Relaxed crystal structures

AcS (Fm-3m), relaxed in r2SCAN+rVV10:
{"group": "Fm-3m", "cell": {"a": 6.075}, "sites": [["Ac", "4a", 0, 0, 0], ["S", "4b", 0.5, 0.5, 0.5]]}

ZrS (P4/nmm), relaxed in r2SCAN+rVV10:
{"group": "P4/nmm", "origin": 2, "cell": {"a": 3.593, "c": 5.522}, "sites": [["Zr", "2c", 0.25, 0.25, 0.1869], ["S", "2c", 0.25, 0.25, 0.7019]]}

TaS (P4/nmm), relaxed in r2SCAN+rVV10:
{"group": "P4/nmm", "origin": 2, "cell": {"a": 3.252, "c": 5.848}, "sites": [["Ta", "2c", 0.25, 0.25, 0.1746], ["S", "2c", 0.25, 0.25, 0.6556]]}

ThS (Fm-3m), relaxed in r2SCAN+rVV10:
{"group": "Fm-3m", "cell": {"a": 5.705}, "sites": [["Th", "4a", 0, 0, 0], ["S", "4b", 0.5, 0.5, 0.5]]}

SrS (Fm-3m), relaxed in r2SCAN+rVV10:
{"group": "Fm-3m", "cell": {"a": 6.016}, "sites": [["Sr", "4a", 0, 0, 0], ["S", "4b", 0.5, 0.5, 0.5]]}

YS (P4mm), relaxed in r2SCAN+rVV10:
{"group": "P4mm", "cell": {"a": 7.76, "c": 10.987}, "sites": [["Y", "1b", 0.5, 0.5, 0], ["Y", "2c", 0.5, 0, 0.0034], ["S", "4d", 0.2485, 0.2485, 0], ["S", "1a", 0, 0, 0.2482], ["S", "2c", 0.5, 0, 0.2502], ["Y", "4d", 0.2476, 0.2476, 0.2483], ["Y", "1a", 0, 0, 0.5005], ["Y", "1b", 0.5, 0.5, 0.5014], ["Y", "2c", 0.5, 0, 0.497], ["S", "4d", 0.2493, 0.2493, 0.5004], ["S", "1a", 0, 0, 0.753], ["S", "1b", 0.5, 0.5, 0.7518], ["S", "2c", 0.5, 0, 0.7502], ["Y", "4d", 0.2505, 0.2505, 0.7523]]}
